Relaxed surfaces of La2Ni2Ge3Ga (Amm2)

Miller indices refer to the conventional cell with roughly a = 4.2 Å, b = 4.2 Å, c = 16.7 Å. A slab's termination, or an adsorbate's site, needn't be the most stable one. Unless it was free, the lattice is the bulk crystal's, which may come from another functional.

A (113) slab (3 Ga, 9 Ge, 6 La and 6 Ni atoms), relaxed in RPBE with the first 8 atoms held:
24
Lattice="6.1176 0 0 1.4731 9.7828 0 0 0 22.6153" pbc="T T F"
Ni 3.096 3.441 10.521
Ge 4.607 7.575 10.985
La 6.155 4.556 11.113
Ge 1.586 1.674 11.314
Ga 4.644 1.659 11.306
La 1.548 8.563 11.509
Ge 3.096 5.53 11.63
Ni 4.607 9.664 12.094
Ni 6.088 4.824 8.311
Ge 1.685 8.903 8.313
La 3.042 5.934 8.475
Ga 1.532 3.013 8.585
Ge 4.573 3.017 8.588
Ge 6.088 7.108 8.762
La 3.13 0.203 8.857
Ni 6.135 1.237 9.371
Ni 6.214 2.103 13.255
La 3.154 3.141 13.772
Ge 1.711 6.026 13.904
Ga 1.613 0.296 14.014
Ge 4.634 0.363 14.029
La 4.711 7.176 14.13
Ge 6.092 4.23 14.296
Ni 1.486 8.316 14.311

A (113) slab (3 Ga, 9 Ge, 6 La and 6 Ni atoms), relaxed in RPBE with the first 13 atoms held:
24
Lattice="6.1176 0 0 1.4731 9.7828 0 0 0 22.6153" pbc="T T F"
Ni 6.088 4.824 7.061
Ge 1.685 8.903 7.063
La 3.042 5.934 7.225
Ga 1.532 3.013 7.335
Ge 4.573 3.017 7.338
Ge 6.088 7.108 7.512
La 3.13 0.203 7.607
Ni 6.135 1.237 8.121
Ni 3.096 3.441 9.271
Ge 4.607 7.575 9.735
La 6.155 4.556 9.863
Ge 1.586 1.674 10.064
Ga 4.644 1.659 10.056
La 1.534 8.539 10.293
Ge 3.05 5.564 10.379
Ni 4.591 9.682 10.737
Ni 6.211 2.071 12.019
La 3.141 3.166 12.518
Ga 1.675 0.279 12.741
Ge 4.564 0.361 12.745
Ge 1.708 6.044 12.693
La 4.704 7.153 12.884
Ge 6.085 4.218 13.046
Ni 1.474 8.36 13.053

A (113) slab with H added as an adsorbate (3 Ga, 9 Ge, 1 H, 6 La and 6 Ni atoms), relaxed in RPBE with the first 13 atoms held:
25
Lattice="6.1176 0 0 1.4731 9.7828 0 0 0 22.6153" pbc="T T F"
Ge 6.092 4.23 7.069
Ni 1.486 8.316 7.054
La 4.711 7.176 7.235
Ge 4.634 0.363 7.336
Ga 1.613 0.296 7.351
Ge 1.711 6.026 7.462
La 3.154 3.141 7.594
Ni 6.214 2.103 8.11
Ni 4.607 9.664 9.271
Ge 3.096 5.53 9.735
La 1.548 8.563 9.856
Ge 1.586 1.674 10.051
Ga 4.644 1.659 10.059
La 6.173 4.58 10.278
Ge 4.626 7.566 10.39
Ni 3.069 3.429 10.798
Ni 6.134 1.291 12.021
La 3.153 0.184 12.502
Ge 6.092 7.087 12.601
Ga 1.623 2.947 12.827
Ge 4.573 3.076 12.758
La 3.077 5.962 12.908
Ge 1.69 8.927 13.03
Ni 6.22 4.797 13.184
H 1.416 4.473 14.058

A (113) slab with H added as an adsorbate (3 Ga, 9 Ge, 1 H, 6 La and 6 Ni atoms), relaxed in RPBE with the first 13 atoms held:
25
Lattice="6.1176 0 0 1.4731 9.7828 0 0 0 22.6153" pbc="T T F"
Ni 6.088 4.824 7.061
Ge 1.685 8.903 7.063
La 3.042 5.934 7.225
Ga 1.532 3.013 7.335
Ge 4.573 3.017 7.338
Ge 6.088 7.108 7.512
La 3.13 0.203 7.607
Ni 6.135 1.237 8.121
Ni 3.096 3.441 9.271
Ge 4.607 7.575 9.735
La 6.155 4.556 9.863
Ge 1.586 1.674 10.064
Ga 4.644 1.659 10.056
La 1.536 8.547 10.278
Ge 3.065 5.553 10.381
Ni 4.584 9.671 10.789
Ni 6.221 2.052 12.034
La 3.171 3.166 12.516
Ge 1.664 6.05 12.592
Ge 4.626 0.323 12.773
Ga 1.708 0.352 12.778
La 4.711 7.179 12.886
Ge 6.116 4.208 13.032
Ni 1.611 8.344 13.189
H 2.954 8.672 14.022

A (113) slab with H added as an adsorbate (3 Ga, 9 Ge, 1 H, 6 La and 6 Ni atoms), relaxed in RPBE with the first 13 atoms held:
25
Lattice="6.1176 0 0 1.4731 9.7828 0 0 0 22.6153" pbc="T T F"
Ge 6.092 4.23 7.069
Ni 1.486 8.316 7.054
La 4.711 7.176 7.235
Ge 4.634 0.363 7.336
Ga 1.613 0.296 7.351
Ge 1.711 6.026 7.462
La 3.154 3.141 7.594
Ni 6.214 2.103 8.11
Ni 4.607 9.664 9.271
Ge 3.096 5.53 9.735
La 1.548 8.563 9.856
Ge 1.586 1.674 10.051
Ga 4.644 1.659 10.059
La 6.168 4.564 10.313
Ge 4.631 7.558 10.375
Ni 3.089 3.412 10.732
Ni 6.144 1.282 12.066
La 3.11 0.199 12.489
Ge 6.029 7.093 12.63
Ge 4.492 3.056 12.765
Ga 1.691 3.165 12.812
La 3.034 6.015 12.897
Ni 6.072 4.801 13.038
Ge 1.62 8.873 13.027
H 1.196 1.521 13.265

A (113) slab with H added as an adsorbate (3 Ga, 9 Ge, 1 H, 6 La and 6 Ni atoms), relaxed in RPBE with the first 13 atoms held:
25
Lattice="6.1176 0 0 1.4731 9.7828 0 0 0 22.6153" pbc="T T F"
Ge 6.092 4.23 7.069
Ni 1.486 8.316 7.054
La 4.711 7.176 7.235
Ge 4.634 0.363 7.336
Ga 1.613 0.296 7.351
Ge 1.711 6.026 7.462
La 3.154 3.141 7.594
Ni 6.214 2.103 8.11
Ni 4.607 9.664 9.271
Ge 3.096 5.53 9.735
La 1.548 8.563 9.856
Ge 1.586 1.674 10.051
Ga 4.644 1.659 10.059
La 6.182 4.577 10.288
Ge 4.626 7.543 10.375
Ni 3.104 3.426 10.707
Ni 6.178 1.314 11.957
La 3.187 0.158 12.539
Ge 6.027 7.019 12.569
Ge 4.491 3.012 12.728
Ga 1.658 3.004 12.754
La 3.029 5.943 12.88
Ni 6.101 4.723 13.04
Ge 1.615 8.986 13.15
H 6.716 9.32 14.352
